Relaxed point defects in InSc3O10Ba6S4Cu4 (Amm2)

Each is one defect in a periodic cell, named by the atoms that it adds and removes. Nearby atoms may have rearranged, and its site needn't be the most stable one. Unless it was free, the lattice is the bulk crystal's, which may come from another functional.

Ba in place of one S atom (Ba25Cu16In4O40S15Sc12, charge -3, atomic moments summing to 0.4 μB), loosely relaxed in r2SCAN:
112
Lattice="0 -11.7375 0 -11.7375 0 0 -5.8687 2.9344 -13.6536" pbc="T T T"
O -5.866 -8.783 -13.599
O -5.87 -2.965 -13.625
Ba -14.765 -2.932 -13.612
Ba -8.707 -2.936 -13.61
Ba -14.806 -8.809 -13.547
Ba -8.667 -8.807 -13.546
Ba -5.868 -5.903 -13.481
Ba -5.867 0.03 -13.505
Sc -14.615 -5.894 -11.725
Sc -8.856 -5.894 -11.722
O -16.021 -4.489 -11.661
O -7.449 -4.491 -11.656
O -16.021 -1.382 -11.688
O -7.454 -1.384 -11.688
Sc -14.611 0.021 -11.743
Sc -8.866 0.018 -11.746
In -11.74 -8.813 -11.639
In -11.737 -2.933 -11.638
O -16.051 -7.273 -11.465
O -7.422 -7.278 -11.474
O -16.051 1.405 -11.498
O -7.425 1.4 -11.496
O -13.197 -4.424 -11.376
O -10.274 -4.424 -11.379
In -5.868 -2.932 -11.355
O -13.203 -1.45 -11.374
O -10.271 -1.452 -11.364
O -13.201 -7.34 -11.324
O -10.275 -7.341 -11.336
O -13.207 1.468 -11.311
O -10.269 1.467 -11.313
In -5.868 -8.809 -11.083
Ba -14.76 -2.935 -9.788
Ba -8.711 -2.933 -9.781
Ba -11.738 -5.861 -9.657
Ba -5.856 -5.692 -9.679
Ba -5.876 -0.176 -9.692
Ba -11.736 -0.014 -9.655
Ba -14.655 -8.8 -9.633
Ba -8.82 -8.817 -9.639
S -14.512 -5.697 -8.194
S -8.94 -5.704 -8.23
S -11.733 -2.938 -8.207
S -14.534 -0.171 -8.224
S -8.951 -0.179 -8.199
S -11.737 -8.799 -8.115
Ba -5.873 -8.797 -7.489
S -5.873 -2.939 -7.549
Cu -13.1 -4.274 -6.862
Cu -10.362 -1.598 -6.862
Cu -13.152 -7.324 -6.761
Cu -4.063 -6.772 -6.772
Cu -10.357 -4.305 -6.821
Cu -7.646 -4.298 -6.821
Cu -4.066 -4.238 -6.846
Cu -13.117 -1.572 -6.818
Cu -7.65 -1.593 -6.817
Cu -4.103 -1.571 -6.832
Cu -7.699 0.938 -6.772
Cu -13.107 -10.254 -6.747
Cu -10.335 -10.263 -6.749
Cu -10.377 -7.345 -6.745
Cu -7.778 -6.833 -6.713
Cu -3.983 0.962 -6.727
S -8.793 -8.803 -5.7
S -2.943 -8.801 -5.704
S -5.9 -5.992 -5.581
S -11.74 -5.841 -5.556
S -11.733 -0.029 -5.573
S -5.851 0.12 -5.598
S -8.95 -2.942 -5.389
S -2.783 -2.928 -5.388
Ba -5.866 -2.941 -4.136
Ba -5.867 -8.807 -3.982
Ba -11.738 -8.804 -3.932
Ba -8.838 -5.874 -3.917
Ba -2.902 -5.874 -3.934
Ba -11.735 -2.936 -3.878
Ba -8.838 -0.001 -3.943
Ba -2.894 0.002 -3.935
O -7.325 -10.268 -2.362
O -4.408 -10.266 -2.356
O -7.318 -4.394 -2.353
O -4.415 -4.395 -2.367
O -7.312 -1.48 -2.403
O -4.421 -1.48 -2.397
O -10.266 -10.271 -2.288
O -1.465 -10.271 -2.279
O -7.329 -7.354 -2.325
O -4.403 -7.354 -2.329
O -10.26 -7.348 -2.265
O -1.476 -7.346 -2.275
O -10.255 -4.413 -2.222
O -1.481 -4.414 -2.23
O -10.258 -1.454 -2.24
O -1.474 -1.454 -2.238
Sc -8.793 -8.823 -1.993
Sc -2.939 -8.821 -1.993
Sc -5.865 -5.867 -2.031
Sc -8.777 -2.923 -2.023
Sc -2.956 -2.924 -2.026
Sc -5.866 -0.014 -2.038
Sc -11.738 -5.881 -1.889
Sc -11.734 0.006 -1.878
O -8.652 -8.883 -0.056
O -3.077 -8.878 -0.056
O -5.863 -5.864 -0.083
O -8.623 -2.858 -0.075
Ba -5.869 -2.946 -0.115
O -3.114 -2.866 -0.078
O -5.873 -0.023 -0.083
Ba -5.865 -8.807 -0.049

Ba in place of one Cu atom (Ba25Cu15In4O40S16Sc12, charge +1), loosely relaxed in r2SCAN:
112
Lattice="0 -11.7375 0 -11.7375 0 0 -5.8687 2.9344 -13.6536" pbc="T T T"
O -17.55 -8.783 -13.651
O -14.698 -5.902 -13.636
Sc -14.692 -5.872 -11.653
Sc -8.836 -5.853 -11.731
In -11.735 -2.938 -11.656
Sc -14.686 0.001 -11.687
Sc -8.808 -0.033 -11.708
In -11.782 -8.794 -11.636
In -5.87 -2.929 -11.637
In -5.898 -8.808 -11.546
O -10.302 1.411 -11.49
O -7.395 1.423 -11.457
O -10.297 -7.288 -11.442
O -7.408 -7.3 -11.439
O -13.227 -4.43 -11.404
O -7.371 -4.426 -11.397
O -10.243 -1.468 -11.376
O -7.363 -1.46 -11.356
O -16.116 -1.447 -11.391
O -13.22 -1.438 -11.429
O -16.139 -7.306 -11.258
O -13.262 -7.315 -11.3
O -16.135 -4.427 -11.348
O -10.252 -4.421 -11.347
O -16.129 1.435 -11.329
O -13.26 1.457 -11.347
Ba -8.959 -8.849 -9.798
Ba -14.653 -8.851 -9.663
Ba -5.965 -5.815 -9.72
Ba -14.645 -2.917 -9.69
Ba -11.721 -0.026 -9.684
Ba -11.716 -5.847 -9.641
Ba -8.806 -2.938 -9.635
Ba -5.888 -0.053 -9.637
S -6.265 -8.937 -8.483
S -14.586 -0.076 -8.196
S -11.741 -8.845 -8.119
S -14.475 -5.666 -8.054
S -11.686 -2.896 -8.128
S -5.868 -2.947 -8.058
S -8.846 -0.035 -8.128
S -8.793 -5.831 -8.041
Cu -7.869 -7.698 -7.128
Cu -4.236 -4.118 -6.872
Cu -7.448 1.426 -6.876
Cu -13.031 -7.359 -6.796
Cu -10.384 -7.383 -6.798
Ba -4.625 -7.404 -6.815
Cu -10.272 -4.351 -6.799
Cu -13.053 -4.217 -6.781
Cu -13.121 -1.454 -6.806
Cu -10.255 -1.48 -6.825
Cu -7.358 -1.479 -6.829
Cu -4.331 -1.498 -6.795
Cu -13.034 1.286 -6.81
Cu -10.273 1.42 -6.849
Cu -7.307 -4.413 -6.748
Cu -3.987 1.049 -6.598
S -5.854 0.081 -5.648
S -2.687 -9.007 -5.486
S -8.858 -8.866 -5.488
S -11.711 -5.846 -5.525
S -8.799 -2.9 -5.529
S -2.857 -2.856 -5.474
S -11.672 -0.049 -5.497
S -5.96 -5.562 -5.174
Ba -11.697 -8.824 -3.954
Ba -8.825 -5.856 -3.999
Ba -2.878 -5.808 -3.976
Ba -11.695 -2.915 -3.966
Ba -5.861 -2.812 -3.964
Ba -8.799 -0.011 -3.993
Ba -5.926 -8.844 -3.915
Ba -2.873 -0.035 -3.89
O -4.389 -7.328 -2.389
O -10.25 -10.273 -2.268
O -4.405 -10.255 -2.305
O -7.336 -10.25 -2.296
O -10.261 -7.34 -2.258
O -7.348 -7.339 -2.262
O -1.463 -7.33 -2.304
O -10.255 -4.394 -2.278
O -4.38 -4.373 -2.282
O -1.457 -4.4 -2.309
O -10.254 -1.454 -2.266
O -7.34 -1.438 -2.269
O -1.452 -10.266 -2.214
O -7.338 -4.369 -2.222
O -1.435 -1.473 -2.215
O -4.379 -1.443 -2.209
Sc -5.863 -5.84 -2.073
Sc -8.814 -8.799 -1.965
Sc -2.935 -8.787 -2.031
Sc -11.723 -5.866 -2.007
Sc -8.797 -2.925 -1.991
Sc -2.918 -2.941 -1.993
Sc -5.871 0.018 -1.98
Sc -11.71 0.002 -1.948
O -2.985 -8.747 -0.05
O -11.742 -5.866 -0.06
Ba -8.784 -5.853 -0.053
O -5.822 -5.894 -0.094
O -5.93 -11.684 -0.049
Ba -5.887 -8.774 -0.006
Ba -0.023 -8.809 -0.028
Ba -2.944 -5.862 -0.044
O -2.919 -3.001 -0.025
O -8.825 -2.9 -0.009
Ba -5.866 -2.948 -0.042
Ba -0.002 -2.917 -0.001
Ba -8.824 -0.007 -0.03
Ba -2.925 -0.009 -0.017

Ba in place of one Sc atom (Ba25Cu16In4O40S16Sc11, charge -1), loosely relaxed in r2SCAN:
112
Lattice="0 -11.7375 0 -11.7375 0 0 -5.8687 2.9344 -13.6536" pbc="T T T"
O -11.676 -8.739 -13.645
O -5.918 -8.746 -13.648
O -14.671 -5.879 -13.566
O -8.803 0.007 -13.573
Ba -8.794 -8.826 -13.496
Ba -11.756 -5.869 -13.49
Ba -5.847 -5.87 -13.493
Ba -8.797 -2.907 -13.505
O -8.806 -5.865 -13.375
Sc -14.669 0.004 -11.679
Sc -14.67 -5.876 -11.581
In -11.741 -2.933 -11.554
In -5.862 -2.933 -11.553
Sc -8.801 0 -11.589
In -11.741 -8.808 -11.543
In -5.861 -8.81 -11.546
Sc -8.8 -5.87 -11.462
O -16.122 -4.438 -11.358
O -13.22 -4.437 -11.357
O -10.24 -1.451 -11.368
O -7.366 -1.453 -11.365
O -16.113 -1.439 -11.38
O -13.229 -1.441 -11.376
O -13.231 1.444 -11.354
O -10.235 1.452 -11.356
O -7.366 1.45 -11.355
O -16.121 -7.308 -11.335
O -13.219 -7.307 -11.333
O -16.107 1.444 -11.35
O -10.263 -7.328 -11.245
O -7.339 -7.331 -11.246
O -10.265 -4.412 -11.247
O -7.339 -4.412 -11.244
Ba -14.667 -8.811 -9.584
Ba -8.802 -8.813 -9.552
Ba -14.674 -2.927 -9.634
Ba -8.804 -2.923 -9.57
Ba -11.746 0.004 -9.621
Ba -5.858 0.001 -9.622
Ba -11.751 -5.871 -9.54
Ba -5.855 -5.87 -9.542
S -8.802 -5.846 -8.164
S -11.744 -2.916 -8.185
S -5.871 -2.919 -8.186
S -14.668 -0.024 -8.151
S -8.804 -0.012 -8.197
S -11.735 -8.823 -8.128
S -5.863 -8.818 -8.133
S -14.67 -5.845 -8.149
Cu -7.347 -7.296 -6.862
Cu -13.198 -4.348 -6.852
Cu -4.415 -4.348 -6.865
Cu -13.18 -1.483 -6.87
Cu -4.43 -1.492 -6.874
Cu -10.259 1.406 -6.858
Cu -7.349 1.41 -6.861
Cu -13.207 -7.323 -6.81
Cu -10.252 -7.302 -6.849
Cu -4.396 -7.318 -6.797
Cu -10.251 -4.352 -6.818
Cu -7.366 -4.353 -6.799
Cu -10.255 -1.485 -6.822
Cu -7.36 -1.484 -6.83
Cu -13.196 1.422 -6.81
Cu -4.407 1.427 -6.834
S -8.796 -8.807 -5.687
S -2.932 -8.813 -5.676
S -11.708 -5.822 -5.692
S -5.896 -5.82 -5.689
S -11.701 -0.045 -5.656
S -5.902 -0.045 -5.668
S -8.808 -2.921 -5.597
S -2.936 -2.923 -5.648
Ba -11.612 -8.809 -4.069
Ba -5.986 -8.805 -4.07
Ba -2.934 -5.742 -4.067
Ba -2.931 -0.118 -4.058
Ba -8.804 -5.886 -3.994
Ba -11.754 -2.937 -3.987
Ba -5.849 -2.935 -3.987
Ba -8.801 0.014 -3.987
O -4.622 -10.489 -2.715
O -1.245 -10.487 -2.713
O -4.624 -7.112 -2.735
O -1.242 -7.113 -2.74
O -10.249 -4.387 -2.327
O -7.357 -4.384 -2.332
O -10.25 -1.49 -2.328
O -7.354 -1.49 -2.325
O -10.213 -10.292 -2.217
O -7.388 -10.289 -2.216
O -10.215 -7.322 -2.214
O -7.392 -7.322 -2.223
O -4.42 -4.35 -2.209
O -1.449 -4.35 -2.205
O -4.419 -1.518 -2.208
O -1.448 -1.522 -2.214
Ba -2.933 -8.793 -2.127
Sc -11.708 -5.846 -1.984
Sc -5.899 -5.844 -1.986
Sc -8.802 -2.936 -2.001
Sc -11.707 -0.028 -1.981
Sc -5.898 -0.027 -1.978
Sc -8.802 -8.808 -1.901
Sc -2.934 -2.934 -1.906
Ba -8.795 -11.711 -0.008
Ba -8.801 -5.9 -0.01
O -5.805 -5.942 -0.002
O -0.064 -5.945 0
O -8.802 -2.925 -0.011
Ba -5.838 -2.936 -0.01
Ba -0.03 -2.94 -0.009

Ba in place of one In atom (Ba25Cu16In3O40S16Sc12, charge -1), loosely relaxed in r2SCAN:
112
Lattice="0 -11.7375 0 -11.7375 0 0 -5.8687 2.9344 -13.6536" pbc="T T T"
In -11.738 -8.804 -11.698
Sc -14.652 -5.85 -11.697
Sc -8.823 -5.851 -11.697
In -5.87 -2.934 -11.697
Sc -14.651 -0.017 -11.692
Sc -8.827 -0.02 -11.693
In -11.739 -2.936 -11.594
Ba -5.865 -8.798 -11.536
O -13.18 -7.293 -11.453
O -10.294 -7.294 -11.454
O -16.095 -4.377 -11.462
O -7.381 -4.379 -11.459
O -16.098 -1.488 -11.455
O -7.383 -1.492 -11.449
O -13.178 1.421 -11.444
O -10.298 1.421 -11.442
O -13.216 -4.414 -11.323
O -10.261 -4.414 -11.328
O -13.217 -1.458 -11.32
O -10.264 -1.457 -11.318
O -15.916 -7.113 -10.929
O -7.557 -7.117 -10.936
O -15.919 1.249 -10.936
O -7.554 1.249 -10.949
Ba -14.566 -8.802 -9.571
Ba -8.907 -8.804 -9.576
Ba -11.737 -5.89 -9.645
Ba -5.87 -5.764 -9.576
Ba -14.693 -2.936 -9.646
Ba -8.786 -2.938 -9.644
Ba -5.87 -0.104 -9.58
Ba -11.74 0.018 -9.635
S -11.738 -8.798 -7.976
S -5.869 -8.796 -7.985
S -14.633 -5.824 -7.981
S -8.84 -5.829 -7.989
S -11.736 -2.943 -8.048
S -5.87 -2.944 -8.01
S -14.645 -0.047 -7.96
S -8.835 -0.046 -7.959
Cu -13.192 -7.287 -6.787
Cu -10.276 -7.291 -6.784
Cu -7.345 -7.307 -6.818
Cu -4.396 -7.302 -6.804
Cu -13.188 -4.375 -6.798
Cu -10.289 -4.385 -6.81
Cu -7.361 -4.387 -6.769
Cu -4.377 -4.374 -6.776
Cu -13.192 -1.524 -6.818
Cu -10.287 -1.523 -6.799
Cu -7.336 -1.513 -6.791
Cu -4.406 -1.512 -6.784
Cu -13.2 1.443 -6.782
Cu -10.283 1.448 -6.793
Cu -7.334 1.459 -6.826
Cu -4.408 1.46 -6.837
S -8.804 -8.788 -5.512
S -2.932 -8.788 -5.514
S -11.735 -5.854 -5.454
S -5.87 -5.845 -5.501
S -8.797 -2.951 -5.466
S -2.938 -2.946 -5.462
S -11.738 -0.017 -5.479
S -5.869 -0.019 -5.493
Ba -11.737 -8.789 -4.078
Ba -11.736 -2.945 -4.057
Ba -8.789 0.001 -4.088
Ba -2.947 0.001 -4.087
Ba -5.868 -8.786 -4.046
Ba -8.784 -5.869 -4.019
Ba -2.951 -5.869 -4.02
Ba -5.869 -2.952 -4.006
O -10.25 -10.251 -2.4
O -1.485 -10.251 -2.396
O -10.249 -1.48 -2.387
O -1.486 -1.481 -2.383
O -7.342 -10.272 -2.324
O -4.394 -10.272 -2.328
O -10.272 -7.343 -2.306
O -7.333 -7.339 -2.297
O -4.402 -7.339 -2.293
O -1.463 -7.344 -2.31
O -10.271 -4.392 -2.306
O -7.336 -4.402 -2.274
O -4.4 -4.403 -2.278
O -1.465 -4.392 -2.304
O -7.343 -1.462 -2.309
O -4.393 -1.463 -2.307
Sc -11.736 0.004 -2.203
Sc -8.797 -8.8 -2.059
Sc -2.938 -8.801 -2.059
Sc -11.738 -5.866 -2.092
Sc -8.799 -2.935 -2.05
Sc -2.937 -2.936 -2.051
Sc -5.868 0.003 -2.095
Sc -5.867 -5.873 -2
O -11.73 0.011 -0.297
Ba -11.735 -8.755 -0.214
Ba -11.737 -2.979 -0.195
Ba -8.763 0.001 -0.217
Ba -2.977 -0.001 -0.213
O -8.857 -8.867 -0.063
O -2.877 -8.869 -0.063
O -11.74 -5.864 -0.138
O -8.861 -2.872 -0.055
O -2.88 -2.877 -0.056
O -5.867 0.003 -0.14
Ba -5.867 -8.831 -0.023
Ba -8.831 -5.868 -0.022
O -5.871 -5.875 -0.04
Ba -2.908 -5.87 -0.022
Ba -5.868 -2.91 -0.021

Cu in place of one O atom (Ba24Cu17In4O39S16Sc12, charge +1), loosely relaxed in r2SCAN:
112
Lattice="0 -11.7375 0 -11.7375 0 0 -5.8687 2.9344 -13.6536" pbc="T T T"
Sc -14.471 -5.79 -11.746
Sc -8.758 -5.824 -11.696
Sc -14.637 -0.059 -11.705
Sc -8.778 0.019 -11.708
In -5.816 -8.885 -11.648
In -11.738 -8.796 -11.634
In -5.874 -3.033 -11.636
In -11.702 -2.905 -11.641
O -10.242 -7.286 -11.417
Cu -5.081 -6.61 -11.415
O -10.239 -4.402 -11.368
O -16.07 -1.607 -11.425
O -10.221 -1.413 -11.407
O -7.326 -1.439 -11.442
O -16.095 1.308 -11.354
O -13.223 1.429 -11.393
O -10.228 1.467 -11.4
O -13.286 -7.347 -11.328
O -16.221 -4.731 -11.29
O -13.201 -4.373 -11.332
O -13.196 -1.458 -11.32
O -7.35 1.46 -11.339
O -7.316 -7.183 -11.235
O -7.377 -4.39 -11.169
Ba -8.782 -8.774 -9.657
Ba -14.681 -8.874 -9.61
Ba -11.692 -5.865 -9.616
Ba -14.677 -2.953 -9.605
Ba -8.827 -2.882 -9.627
Ba -11.724 0.017 -9.648
Ba -5.865 -0.049 -9.646
Ba -6.106 -5.747 -9.099
S -11.753 -8.808 -8.089
S -14.68 -5.88 -8.099
S -11.765 -2.92 -8.074
S -14.674 -0.013 -8.094
S -8.806 0.015 -8.076
S -5.875 -8.831 -8.002
S -5.877 -2.866 -7.989
S -8.907 -5.846 -7.921
Cu -7.468 -7.52 -6.768
Cu -10.314 -7.427 -6.804
Cu -4.292 -7.399 -6.793
Cu -13.203 -7.306 -6.841
Cu -13.202 -4.449 -6.799
Cu -10.334 -4.285 -6.797
Cu -4.259 -4.341 -6.76
Cu -13.205 -1.435 -6.827
Cu -10.293 -1.446 -6.789
Cu -7.376 -1.412 -6.789
Cu -4.38 -1.424 -6.787
Cu -13.202 1.423 -6.826
Cu -7.33 1.415 -6.809
Cu -4.403 1.4 -6.823
Cu -10.276 1.459 -6.84
Cu -7.469 -4.199 -6.703
S -5.887 -5.848 -5.648
S -8.837 -8.853 -5.475
S -2.91 -8.826 -5.541
S -11.756 -5.874 -5.514
S -8.848 -2.873 -5.455
S -2.908 -2.913 -5.521
S -11.738 -0.001 -5.541
S -5.868 -0.005 -5.486
Ba -11.738 -8.822 -4.082
Ba -5.849 -8.796 -4.056
Ba -8.805 -5.871 -4.065
Ba -2.938 -5.866 -4.027
Ba -11.744 -2.95 -4.022
Ba -5.855 -2.928 -4.02
Ba -8.806 0.002 -4.013
Ba -2.937 0.007 -4.022
O -1.454 -7.351 -2.365
O -7.322 -7.329 -2.36
O -1.477 -1.482 -2.386
O -7.32 -10.264 -2.333
O -1.457 -10.267 -2.305
O -4.392 -10.249 -2.268
O -10.261 -7.356 -2.324
O -4.394 -7.335 -2.3
O -10.256 -4.422 -2.278
O -7.336 -4.408 -2.329
O -4.391 -4.395 -2.297
O -1.468 -4.413 -2.266
O -10.259 -1.487 -2.302
O -7.334 -1.465 -2.284
O -4.394 -1.461 -2.277
O -10.264 -10.28 -2.237
Sc -8.758 -8.801 -2.062
Sc -11.734 -5.866 -2.056
Sc -2.929 -8.793 -2.048
Sc -5.861 -5.858 -2.038
Sc -8.79 -2.942 -2.041
Sc -2.923 -2.923 -2.032
Sc -11.747 -0.055 -2.041
Sc -5.858 0.004 -2.037
Ba -11.763 -8.784 -0.402
Ba -8.788 -5.845 -0.153
O -5.91 -11.71 -0.071
O -8.693 -8.761 -0.057
Ba -5.78 -8.799 -0.122
O -11.743 -5.996 -0.08
O -5.89 -5.873 -0.077
Ba -2.924 -5.828 -0.06
Ba -5.845 -2.907 -0.054
O -0.106 -0.169 -0.096
Ba -8.768 -0.039 -0.134
O -2.856 -8.743 -0.044
Ba -11.721 -2.989 -0.025
O -8.766 -2.97 -0.041
O -2.905 -2.892 -0.04
Ba -2.925 0.006 -0.043

Cu in place of one O atom (Ba24Cu17In4O39S16Sc12, charge -1), loosely relaxed in r2SCAN:
112
Lattice="0 -11.7375 0 -11.7375 0 0 -5.8687 2.9344 -13.6536" pbc="T T T"
Ba -8.77 -8.783 -13.587
Ba -5.85 0.038 -13.568
O -5.958 2.832 -13.619
Cu -16.172 -7.344 -11.819
Sc -14.464 -5.659 -11.785
Sc -8.852 -5.83 -11.739
Sc -8.861 -0.057 -11.7
Sc -14.636 -0.043 -11.721
In -11.785 -8.777 -11.643
In -5.849 -2.984 -11.629
In -11.718 -2.915 -11.645
O -7.572 -7.314 -11.545
O -16.115 1.241 -11.51
O -10.32 -7.281 -11.399
O -16.091 -1.513 -11.398
O -7.362 -1.487 -11.396
O -10.289 1.448 -11.404
O -13.252 1.461 -11.354
In -6.036 -8.961 -11.266
O -13.246 -7.263 -11.316
O -7.345 -4.454 -11.345
O -16.067 -4.439 -11.303
O -10.241 -4.382 -11.34
O -10.262 -1.452 -11.308
O -13.189 -1.44 -11.346
O -7.484 1.317 -11.349
O -13.14 -4.332 -11.135
Ba -14.735 -8.856 -9.647
Ba -8.862 -8.787 -9.647
Ba -11.716 -5.873 -9.588
Ba -5.933 -5.926 -9.626
Ba -14.68 -2.91 -9.585
Ba -8.789 -2.949 -9.63
Ba -5.86 -0.051 -9.639
Ba -11.755 0.021 -9.632
S -11.761 -8.81 -8.072
S -14.669 -5.877 -8.055
S -5.876 -2.929 -8.057
S -14.668 -0.003 -8.063
S -8.827 -0.01 -8.087
S -8.813 -5.862 -8.03
S -11.729 -2.911 -8.049
S -5.881 -8.836 -7.681
Cu -13.243 -10.248 -6.78
Cu -10.27 -10.249 -6.811
Cu -13.231 -7.378 -6.8
Cu -10.288 -7.393 -6.786
Cu -7.444 -7.306 -6.81
Cu -4.302 -7.293 -6.802
Cu -13.192 -4.375 -6.792
Cu -7.327 -4.381 -6.801
Cu -4.411 -4.429 -6.825
Cu -10.277 -4.342 -6.803
Cu -10.279 -1.457 -6.806
Cu -13.179 -1.435 -6.789
Cu -7.333 -1.43 -6.798
Cu -4.436 -1.432 -6.777
Cu -7.44 1.354 -6.811
Cu -4.33 1.356 -6.792
S -2.931 -2.913 -5.555
S -8.863 -8.817 -5.48
S -11.74 -5.865 -5.55
S -5.868 -5.817 -5.502
S -8.803 -2.907 -5.518
S -11.734 0.019 -5.538
S -5.876 -0.047 -5.456
S -2.881 -8.815 -5.441
Ba -5.873 -8.8 -4.124
Ba -8.813 -5.851 -4.064
Ba -11.716 -8.818 -3.99
Ba -2.927 -5.841 -4.041
Ba -11.738 -2.907 -3.999
Ba -5.853 -2.936 -4.03
Ba -8.834 0.024 -3.991
Ba -2.905 -0.008 -3.983
O -7.315 -7.311 -2.468
O -4.403 -7.33 -2.357
O -4.405 -10.252 -2.319
O -7.326 -10.249 -2.324
O -10.257 -7.31 -2.305
O -1.466 -7.318 -2.341
O -10.258 -4.394 -2.307
O -7.338 -4.395 -2.32
O -4.391 -4.395 -2.295
O -1.472 -4.396 -2.322
O -10.258 -1.453 -2.267
O -7.332 -1.465 -2.339
O -4.399 -1.476 -2.298
O -1.463 -1.468 -2.3
O -1.458 -10.257 -2.247
O -10.254 -10.248 -2.152
Sc -2.943 -8.787 -2.085
Sc -5.868 -5.867 -2.075
Sc -8.793 -2.93 -2.055
Sc -5.855 0.005 -2.06
Sc -8.759 -8.749 -2.034
Sc -11.738 -5.846 -2.038
Sc -2.922 -2.925 -2.016
Sc -11.746 -0.009 -1.906
Ba -5.793 -8.815 -0.17
Ba -0.112 -8.761 -0.154
O -2.98 -8.692 -0.09
O -8.483 -8.48 -0.094
O -11.753 -5.908 -0.077
O -5.886 -5.896 -0.094
Ba -2.927 -5.858 -0.09
Ba -8.812 -5.787 -0.137
O -8.71 -2.963 -0.069
Ba -5.857 -2.916 -0.09
Ba -8.764 -0.095 -0.143
O -5.918 -0.004 -0.092
O -2.966 -2.976 -0.035

Cu in place of one O atom (Ba24Cu17In4O39S16Sc12, charge -3), loosely relaxed in r2SCAN:
112
Lattice="0 -11.7375 0 -11.7375 0 0 -5.8687 2.9344 -13.6536" pbc="T T T"
Ba -5.891 -5.917 -13.623
Ba -5.855 0.024 -13.594
Ba -14.71 2.915 -13.602
O -7.618 -7.382 -11.879
Sc -8.815 -5.832 -11.75
Sc -14.471 -5.708 -11.794
O -15.955 -4.276 -11.687
Sc -14.642 -0.056 -11.726
Sc -8.831 -0.044 -11.72
In -11.733 -8.783 -11.65
In -5.871 -2.984 -11.631
In -11.704 -2.927 -11.642
In -5.965 -8.843 -11.466
O -16.037 1.323 -11.545
O -7.388 1.311 -11.51
O -13.223 -7.321 -11.4
O -7.396 -1.517 -11.383
O -13.192 1.419 -11.436
O -10.24 1.46 -11.4
O -10.301 -7.252 -11.332
O -10.197 -4.36 -11.326
O -13.211 -1.478 -11.343
O -16.146 -1.447 -11.347
O -10.27 -1.431 -11.344
O -7.265 -4.534 -11.196
O -13.104 -4.387 -11.176
Cu -16.28 -7.067 -10.932
Ba -8.754 -8.767 -9.749
Ba -11.737 0.005 -9.651
Ba -5.854 0.049 -9.673
Ba -14.695 -8.865 -9.595
Ba -11.714 -5.887 -9.563
Ba -14.697 -2.952 -9.632
Ba -8.774 -2.958 -9.579
Ba -6.003 -5.768 -9.039
S -11.767 -8.882 -8.108
S -11.724 -2.882 -8.056
S -14.619 -0.006 -8.102
S -8.833 0.029 -8.098
S -5.815 -2.761 -8.008
S -8.929 -5.949 -7.9
S -14.579 -5.819 -7.911
S -5.843 -8.838 -7.629
Cu -7.691 -7.645 -6.863
Cu -10.352 -7.549 -6.866
Cu -13.139 -7.432 -6.781
Cu -4.145 -7.395 -6.769
Cu -10.364 -4.363 -6.797
Cu -13.143 -4.308 -6.791
Cu -7.389 -4.176 -6.776
Cu -13.174 -1.439 -6.788
Cu -10.298 -1.406 -6.798
Cu -7.338 -1.351 -6.816
Cu -4.303 -1.396 -6.836
Cu -4.336 1.261 -6.788
Cu -13.203 1.422 -6.808
Cu -7.437 1.373 -6.831
Cu -10.269 1.462 -6.806
Cu -4.262 -4.234 -6.73
S -5.841 -5.734 -5.631
S -11.739 -5.897 -5.49
S -8.852 -2.872 -5.537
S -2.881 -2.843 -5.454
S -11.735 0.011 -5.501
S -8.919 -8.882 -5.354
S -2.843 -8.87 -5.447
S -5.855 -0.037 -5.426
Ba -5.857 -8.772 -4.16
Ba -8.795 -5.861 -4.118
Ba -2.936 -5.847 -4.085
Ba -5.859 -2.928 -4.052
Ba -11.744 -8.823 -3.959
Ba -11.728 -2.93 -3.991
Ba -8.812 -0.022 -3.982
Ba -2.91 0.014 -3.971
O -7.301 -10.258 -2.38
O -7.328 -7.322 -2.424
O -4.415 -7.322 -2.397
O -1.487 -7.309 -2.364
O -7.333 -4.4 -2.369
O -4.396 -10.242 -2.297
O -10.262 -7.329 -2.273
O -10.258 -4.42 -2.314
O -4.402 -4.399 -2.316
O -1.48 -4.396 -2.337
O -10.26 -1.494 -2.296
O -7.328 -1.482 -2.291
O -4.399 -1.472 -2.312
O -1.472 -1.47 -2.279
O -10.254 -10.285 -2.234
O -1.466 -10.263 -2.197
Sc -8.775 -8.805 -2.091
Sc -2.935 -8.763 -2.058
Sc -5.877 -5.866 -2.084
Sc -5.869 0.008 -2.066
Sc -11.752 -5.871 -2.041
Sc -8.794 -2.95 -2.042
Sc -2.934 -2.938 -2.044
Sc -11.722 -0.024 -1.956
Ba -5.823 -8.828 -0.18
Ba -8.843 -5.867 -0.151
O -8.602 -8.758 -0.129
O -3.033 -8.58 -0.09
O -5.902 -5.901 -0.102
O -0.116 -5.859 -0.085
Ba -2.944 -5.834 -0.106
O -8.743 -3.041 -0.069
O -2.997 -2.987 -0.059
Ba -5.88 -2.901 -0.078
O -5.848 0.017 -0.099
Ba -2.917 -0.017 -0.053
O -11.7 -0.125 -0.033
